Relaxed structures: Fm-3m SrF2(111) on P-6m2 InSe(0001)

1 cell of SrF2(111) on 1 of InSe(0001), with [01-1] along [11-20]; the film is strained by −1.4% and −1.4% in the plane and +1.3% along its normal. The learned potential PET-MAD placed the film on the substrate, for up to three pairs of terminations. DFT then relaxed up to 6 Å on each side of the interface, with the rest of the substrate held and the rest of the film rigid, and the same atoms of each slab alone.

The interface (12 F, 8 In, 8 Se and 6 Sr atoms), relaxed in r2SCAN+rVV10:
34
Lattice="4.026 0 0 -2.013 3.4866 0 0 0 67.2" pbc="T T F"
Se 0.005 0.007 7.686
In 0.005 2.331 8.958
In 0 2.324 11.748
Se 0 0 13.015
Se 2.013 1.162 16.137
In 0 0 17.405
In 0 0 20.193
Se 2.013 1.162 21.461
Se 0 0 24.582
In 0 2.324 25.85
In 0 2.324 28.638
Se 0 0 29.906
Se 2.013 1.162 33.028
In 0 0 34.295
In 2.016 3.48 37.083
Se 2.016 1.156 38.327
F -1.997 3.465 40.935
Sr 2.03 1.141 41.794
F 0.017 2.302 42.657
F 2.03 1.139 44.286
Sr 0.017 2.3 45.155
F -1.995 3.462 46.009
F 0.018 2.3 47.667
Sr -1.995 3.462 48.527
F 2.031 1.138 49.386
F -1.995 3.462 51.045
Sr 2.031 1.138 51.904
F 0.018 2.3 52.764
F 2.031 1.138 54.422
Sr 0.017 2.299 55.285
F -1.996 3.464 56.15
F 0.02 2.303 57.777
Sr -1.994 3.464 58.644
F 2.031 1.143 59.493

The strained slab of Fm-3m SrF2(111) alone (12 F and 6 Sr atoms), relaxed in r2SCAN+rVV10:
18
Lattice="4.026 0 0 -2.013 3.4866 0 0 0 32" pbc="T T F"
F -1.993 3.46 6.721
Sr 2.031 1.133 7.571
F 0.021 2.296 8.44
F 2.033 1.136 10.065
Sr 0.019 2.296 10.932
F -1.994 3.459 11.795
F 0.019 2.297 13.453
Sr -1.994 3.459 14.313
F 2.032 1.135 15.172
F -1.994 3.459 16.831
Sr 2.032 1.135 17.69
F 0.019 2.297 18.55
F 2.032 1.135 20.208
Sr 0.019 2.296 21.071
F -1.994 3.461 21.936
F 0.021 2.3 23.563
Sr -1.992 3.461 24.43
F 2.033 1.139 25.279
